Relaxed structures: I-42d SiO2(101) on Fm-3m CaF2(111)

4 cells of SiO2(101) on 7 of CaF2(111), with [11-1] along [2-31]; the film is strained by +3.9% and +0.1% in the plane and +0.0% along its normal. The learned potential PET-MAD placed the film on the substrate, for up to three pairs of terminations. DFT then relaxed up to 6 Å on each side of the interface, with the rest of the substrate held and the rest of the film rigid, and the same atoms of each slab alone.

The strained slab of I-42d SiO2(101) alone (80 O and 40 Si atoms), relaxed in r2SCAN+rVV10:
120
Lattice="-1.9187 9.9698 0 -7.6747 -6.6465 0 0 0 33.6" pbc="T T F"
O -7.009 -0.884 6.665
O -3.204 2.453 6.666
Si -7.273 -1.446 8.051
Si -3.444 1.882 8.053
O -7.655 -3.049 8.282
O -3.821 0.276 8.277
O -8.353 1.953 8.382
O -4.516 5.275 8.383
Si -8.24 3.498 8.607
Si -4.403 6.82 8.607
O -7.6 -5.621 8.74
O -3.761 -2.296 8.738
O -6.844 4.164 8.8
O -3.007 7.485 8.8
O -8.57 -0.735 8.904
O -4.736 2.585 8.92
O -6.051 -1.15 9.18
Si -4.497 -0.828 9.183
Si -9.075 0.708 9.195
O -2.214 2.169 9.175
Si -0.661 2.494 9.183
Si -5.239 4.032 9.198
O -7.875 -3.92 10.729
O -4.034 -0.596 10.729
O -8.942 1.17 10.736
O -5.107 4.499 10.737
Si -4.421 -0.895 12.255
Si -0.584 2.429 12.256
Si -5.389 4.095 12.281
Si -1.551 7.417 12.281
O -4.727 -2.481 12.394
O -0.889 0.842 12.395
O -5.714 2.515 12.374
O -1.876 5.838 12.374
O -5.745 -0.105 12.766
O -1.908 3.218 12.766
O -6.704 4.88 12.766
O -2.867 8.203 12.766
O -6.989 -3.754 13.157
O -3.152 -0.43 13.157
O -7.948 1.231 13.157
O -4.111 4.554 13.157
Si -5.374 -3.674 13.262
Si -1.537 -0.351 13.262
Si -6.334 1.311 13.262
Si -2.496 4.634 13.262
O -4.941 -3.425 14.795
O -1.104 -0.102 14.795
O -5.901 1.56 14.795
O -2.063 4.883 14.795
Si -5.25 -3.818 16.328
Si -1.412 -0.495 16.328
Si -6.209 1.167 16.328
Si -2.372 4.49 16.328
O -6.52 -0.42 16.433
O -2.682 2.903 16.433
O -7.479 4.565 16.433
O -3.642 7.888 16.433
O -6.567 -3.033 16.825
O -2.73 0.291 16.825
O -7.526 1.952 16.825
O -3.689 5.275 16.825
O -3.974 -3.359 17.216
O -0.136 -0.035 17.216
O -4.933 1.626 17.216
O -1.096 4.95 17.216
Si -7.156 -1.617 17.321
Si -3.318 1.706 17.321
Si -8.115 3.368 17.321
Si -4.278 6.691 17.321
O -6.723 -1.368 18.854
O -2.885 1.955 18.854
O -7.682 3.617 18.854
O -3.845 6.94 18.854
Si -7.031 -1.761 20.387
Si -3.193 1.562 20.387
Si -7.99 3.224 20.387
Si -4.153 6.547 20.387
O -7.342 -3.348 20.491
O -3.504 -0.025 20.491
O -8.301 1.637 20.491
O -4.464 4.96 20.491
O -7.389 -5.961 20.883
O -3.552 -2.638 20.883
O -8.348 -0.976 20.883
O -4.511 2.347 20.883
O -5.755 -1.302 21.274
O -1.918 2.022 21.274
O -6.714 3.683 21.274
O -2.877 7.006 21.274
Si -7.977 -4.545 21.38
Si -4.14 -1.222 21.38
Si -8.937 0.44 21.38
Si -5.099 3.763 21.38
O -7.551 -4.307 22.933
O -3.714 -0.983 22.933
O -8.591 0.755 22.925
O -4.753 4.078 22.925
Si -8.073 -4.417 24.451
Si -4.236 -1.094 24.451
Si -8.922 0.35 24.454
O -5.614 2.177 24.527
Si -5.085 3.673 24.454
O -1.777 5.5 24.527
O -4.36 -2.71 24.797
O -5.585 -0.384 24.776
O -0.523 0.613 24.797
O -1.748 2.94 24.776
O -6.459 4.588 24.872
O -2.621 7.911 24.872
Si -5.221 -3.998 24.992
Si -1.383 -0.675 24.992
O -6.754 -3.91 25.323
O -2.917 -0.587 25.323
O -7.751 0.859 25.397
O -3.914 4.182 25.397
Si -6.113 0.998 25.604
Si -2.275 4.321 25.604
O -5.542 1.132 27.022
O -1.705 4.456 27.022

The interface (42 Ca, 84 F, 80 O and 40 Si atoms), relaxed in r2SCAN+rVV10:
246
Lattice="-1.9187 9.9698 0 -7.6747 -6.6465 0 0 0 53.76" pbc="T T F"
F -5.752 -3.321 7.096
F -7.67 0.002 7.096
F -3.833 0.002 7.096
F -9.589 3.325 7.096
F -5.752 3.325 7.096
F -1.914 3.325 7.096
F -3.833 6.649 7.096
Ca -7.673 -2.217 7.905
Ca -3.835 -2.217 7.905
Ca -5.754 1.106 7.905
Ca -1.917 1.106 7.905
Ca -7.673 4.429 7.905
Ca -3.835 4.429 7.905
Ca -1.917 7.753 7.905
F -7.67 -4.431 8.695
F -5.752 -1.108 8.695
F -1.914 -1.108 8.695
F -7.67 2.216 8.695
F -3.833 2.216 8.695
F -5.752 5.539 8.695
F -1.914 5.539 8.695
F -7.674 -2.216 10.238
F -3.837 -2.216 10.238
F -5.756 1.107 10.238
F -1.918 1.107 10.238
F -7.674 4.431 10.238
F -3.837 4.43 10.238
F -1.918 7.754 10.238
Ca -7.678 -4.432 11.022
Ca -5.76 -1.108 11.022
Ca -1.922 -1.108 11.022
Ca -7.678 2.215 11.022
Ca -3.841 2.215 11.022
Ca -5.76 5.538 11.022
Ca -1.922 5.538 11.022
F -5.756 -3.325 11.81
F -7.675 -0.002 11.81
F -3.837 -0.002 11.81
F -5.756 3.322 11.81
F -1.919 3.322 11.81
F -3.837 6.645 11.81
F -1.919 9.968 11.81
F -7.675 -4.431 13.382
F -5.756 -1.108 13.382
F -1.919 -1.108 13.382
F -7.675 2.216 13.382
F -3.837 2.216 13.382
F -5.756 5.539 13.382
F -1.919 5.539 13.382
Ca -5.756 -3.323 14.165
Ca -7.675 0 14.165
Ca -3.837 0 14.165
Ca 0 0 14.165
Ca -5.756 3.323 14.165
Ca -1.919 3.323 14.165
Ca -3.837 6.646 14.165
F -7.675 -2.216 14.948
F -3.837 -2.216 14.948
F -5.756 1.108 14.948
F -1.919 1.108 14.948
F -7.675 4.431 14.948
F -3.837 4.431 14.948
F -1.919 7.754 14.948
F -5.756 -3.323 16.515
F -7.675 0 16.515
F -3.837 0 16.515
F 0 0 16.515
F -5.756 3.323 16.515
F -1.919 3.323 16.515
F -3.837 6.646 16.515
Ca -7.675 -2.216 17.298
Ca -3.837 -2.216 17.298
Ca -5.756 1.108 17.298
Ca -1.919 1.108 17.298
Ca -7.675 4.431 17.298
Ca -3.837 4.431 17.298
Ca -1.919 7.754 17.298
F -7.675 -4.431 18.081
F -5.756 -1.108 18.081
F -1.919 -1.108 18.081
F -7.675 2.216 18.081
F -3.837 2.216 18.081
F -5.756 5.539 18.081
F -1.919 5.539 18.081
F -7.656 -2.225 19.646
F -5.775 1.116 19.63
F -1.922 1.091 19.636
F -3.839 4.447 19.626
F -7.703 4.453 19.642
F -3.816 -2.216 19.663
F -1.909 7.743 19.659
Ca -5.745 -1.113 20.428
Ca -7.658 2.214 20.393
Ca -3.847 2.238 20.385
Ca -1.877 5.514 20.421
Ca -5.747 5.554 20.42
Ca -7.717 -4.429 20.452
Ca -1.967 -1.094 20.501
F -5.741 -3.317 21.21
F -3.899 0.038 21.157
F -1.949 3.32 21.172
F -5.81 3.409 21.185
F -3.741 6.596 21.221
F -1.91 9.929 21.174
F -7.628 -0.029 21.254
F -4.019 2.35 22.64
F -7.63 2.229 22.706
F -7.606 -4.173 22.847
F -1.778 5.372 22.823
F -5.727 5.666 22.816
F -5.64 -1.156 22.874
F -1.839 0.964 22.873
F -2.458 -1.48 22.97
Ca -9.491 3.316 23.407
Ca -5.74 -3.325 23.521
Ca -3.863 0.251 23.488
Ca -3.666 6.479 23.506
Ca -7.625 0.005 23.586
Ca -2.073 3.143 23.568
Ca -5.78 3.364 23.582
F -1.903 7.757 24.152
F -7.66 4.473 24.289
F -5.843 1.169 24.353
F -3.875 4.435 24.357
O -7.451 -1.926 24.942
F -3.84 -2.74 25.225
O -3.072 1.709 25.197
F -0.401 0.283 25.576
Si -7.288 -2.399 26.439
O -3.827 -0.501 26.406
O -7.725 -3.978 26.504
Si -3.319 1.076 26.605
Si -4.175 -2.039 26.659
O -5.715 -2.349 26.922
Si -0.435 1.18 26.901
O -1.919 0.99 27.473
O -8.081 -1.582 27.615
O -4.32 1.832 27.647
O -3.273 -2.815 27.741
O -8.979 3.809 27.89
Si -8.243 -1.766 29.219
Si -4.437 1.62 29.246
Si -5.339 6.666 29.294
O -4.71 0.036 29.45
Si -9.176 3.314 29.421
O -0.846 3.299 29.444
O -5.614 5.077 29.41
O -1.709 8.362 29.46
O -5.67 2.479 29.823
O -1.796 5.758 29.799
O -4.685 -2.558 29.947
O -6.938 -1.276 30.04
O -0.878 0.695 30.066
O -3.119 2.078 30.069
O -3.997 7.098 30.062
O -7.869 3.803 30.204
Si -5.359 -1.146 30.329
Si -1.533 2.143 30.341
Si -6.268 3.893 30.311
Si -2.404 7.169 30.303
O -5.032 -0.81 31.87
O -1.195 2.513 31.87
O -5.992 4.175 31.87
O -2.155 7.498 31.87
Si -5.341 -1.203 33.403
Si -1.504 2.12 33.403
Si -6.3 3.782 33.403
Si -2.463 7.105 33.403
O -5.652 -2.79 33.507
O -1.814 0.533 33.507
O -6.611 2.195 33.507
O -2.774 5.518 33.507
O -6.658 -0.418 33.9
O -2.821 2.905 33.9
O -7.618 4.567 33.9
O -3.78 7.89 33.9
O -7.902 -4.067 34.291
O -4.065 -0.744 34.291
O -8.862 0.918 34.291
O -5.024 4.241 34.291
Si -6.287 -3.987 34.396
Si -2.45 -0.664 34.396
Si -7.247 0.998 34.396
Si -3.409 4.321 34.396
O -5.854 -3.738 35.929
O -2.017 -0.415 35.929
O -6.814 1.247 35.929
O -2.977 4.57 35.929
Si -6.163 -4.131 37.462
Si -2.325 -0.808 37.462
Si -7.122 0.854 37.462
Si -3.285 4.177 37.462
O -7.433 -0.733 37.566
O -3.596 2.59 37.566
O -8.392 4.251 37.566
O -4.555 7.575 37.566
O -7.48 -3.346 37.958
O -3.643 -0.023 37.958
O -8.44 1.639 37.958
O -4.602 4.962 37.958
O -4.887 -3.672 38.349
O -1.05 -0.349 38.349
O -5.846 1.313 38.349
O -2.009 4.636 38.349
Si -8.069 -1.93 38.455
Si -4.231 1.393 38.455
Si -9.028 3.055 38.455
Si -5.191 6.378 38.455
O -7.636 -1.681 39.988
O -3.798 1.642 39.988
O -8.595 3.303 39.988
O -4.758 6.627 39.988
Si -8.331 -1.936 41.401
Si -4.493 1.387 41.401
O -5.827 2.254 41.523
Si -9.185 3.101 41.48
O -1.99 5.577 41.523
Si -5.348 6.424 41.48
O -5.841 4.898 41.607
O -2.004 8.221 41.607
O -4.876 -0.144 41.684
O -1.039 3.18 41.684
O -4.79 -2.696 41.776
O -0.953 0.628 41.776
Si -6.316 3.562 42.36
Si -2.479 6.886 42.36
O -7.17 -1.367 42.546
Si -5.388 -1.416 42.54
Si -1.55 1.908 42.54
O -3.332 1.956 42.546
O -7.935 3.499 42.458
O -4.098 6.822 42.458
O -5.431 3.493 43.727
O -1.593 6.816 43.727
O -5.017 -1.465 44.073
O -1.18 1.858 44.073
Si -8.132 -0.895 44.177
Si -4.294 2.429 44.177
O -4.964 1.042 44.436
O -1.127 4.366 44.436
O -7.04 -0.263 45.101
O -3.203 3.061 45.101
Si -5.368 -0.347 45.291
Si -1.531 2.976 45.291
O -4.752 -0.518 46.669
O -0.914 2.805 46.669

The strained slab of I-42d SiO2(101) alone (80 O and 40 Si atoms), relaxed in r2SCAN+rVV10:
120
Lattice="-1.9187 9.9698 0 -7.6747 -6.6465 0 0 0 35.84" pbc="T T F"
O -7.56 -1.866 7.121
O -1.425 1.325 8.033
Si -7.187 -2.106 8.568
O -3.127 -0.487 8.985
O -7.084 -3.727 9.093
O -5.667 -1.522 9.08
Si -7.882 -5.079 9.178
Si -2.561 1.014 9.174
Si -4.257 -1.37 9.698
O -8.112 -1.448 9.784
O -8.851 3.689 9.754
O -3.866 1.736 9.884
O -3.555 -2.743 10.139
O -1.435 1.366 10.33
Si -8.361 -1.696 11.329
O -4.605 -0.384 11.297
Si -8.971 3.211 11.323
Si -4.101 1.329 11.447
O -2.121 8.467 11.441
O -5.58 4.88 11.478
O -1.092 3.429 11.617
Si -5.475 6.486 11.581
O -7.488 3.04 11.925
O -1.888 5.871 11.865
O -7.014 -1.276 12.192
O -5.147 2.287 12.157
O -7.708 -5.66 12.309
O -4.889 -2.864 12.295
O -2.793 1.292 12.36
Si -1.293 2.009 12.366
Si -6.069 3.616 12.38
O -4.172 6.994 12.37
Si -2.564 7.223 12.375
Si -5.457 -1.37 12.47
O -5.032 -0.8 13.906
O -1.195 2.523 13.906
O -5.992 4.185 13.906
O -2.154 7.508 13.906
Si -5.341 -1.193 15.439
Si -1.503 2.13 15.439
Si -6.3 3.792 15.439
Si -2.463 7.115 15.439
O -5.651 -2.78 15.543
O -1.814 0.543 15.543
O -6.611 2.205 15.543
O -2.773 5.528 15.543
O -6.658 -0.408 15.935
O -2.821 2.915 15.935
O -7.617 4.577 15.935
O -3.78 7.9 15.935
O -7.902 -4.057 16.326
O -4.065 -0.734 16.326
O -8.861 0.928 16.326
O -5.024 4.251 16.326
Si -6.287 -3.977 16.432
Si -2.45 -0.654 16.432
Si -7.246 1.008 16.432
Si -3.409 4.331 16.432
O -5.854 -3.728 17.965
O -2.017 -0.405 17.965
O -6.814 1.257 17.965
O -2.976 4.58 17.965
Si -6.163 -4.121 19.497
Si -2.325 -0.798 19.497
Si -7.122 0.864 19.497
Si -3.284 4.187 19.497
O -7.433 -0.723 19.602
O -3.595 2.6 19.602
O -8.392 4.262 19.602
O -4.555 7.585 19.602
O -7.48 -3.336 19.994
O -3.643 -0.013 19.994
O -8.439 1.649 19.994
O -4.602 4.972 19.994
O -4.887 -3.662 20.385
O -1.049 -0.338 20.385
O -5.846 1.323 20.385
O -2.009 4.646 20.385
Si -8.069 -1.92 20.491
Si -4.231 1.403 20.491
Si -9.028 3.065 20.491
Si -5.19 6.388 20.491
O -7.636 -1.671 22.023
O -3.798 1.652 22.023
O -8.595 3.314 22.023
O -4.758 6.637 22.023
Si -8.33 -1.926 23.437
Si -4.493 1.397 23.437
Si -9.185 3.111 23.516
Si -5.347 6.435 23.516
O -5.827 2.264 23.559
O -5.841 4.908 23.642
O -1.989 5.587 23.559
O -2.003 8.231 23.642
O -4.876 -0.133 23.72
O -1.038 3.19 23.72
O -4.79 -2.685 23.811
O -0.952 0.638 23.811
Si -6.316 3.572 24.396
Si -2.478 6.896 24.396
O -7.935 3.509 24.493
O -4.098 6.833 24.493
O -7.169 -1.357 24.582
Si -5.388 -1.405 24.575
Si -1.55 1.918 24.575
O -3.332 1.966 24.582
O -5.43 3.503 25.763
O -1.593 6.826 25.763
O -5.017 -1.455 26.109
O -1.18 1.868 26.109
Si -8.131 -0.885 26.212
Si -4.294 2.439 26.212
O -4.964 1.053 26.471
O -1.127 4.376 26.471
O -7.04 -0.252 27.137
O -3.203 3.071 27.137
Si -5.368 -0.337 27.327
Si -1.53 2.986 27.327
O -4.751 -0.508 28.705
O -0.914 2.815 28.705
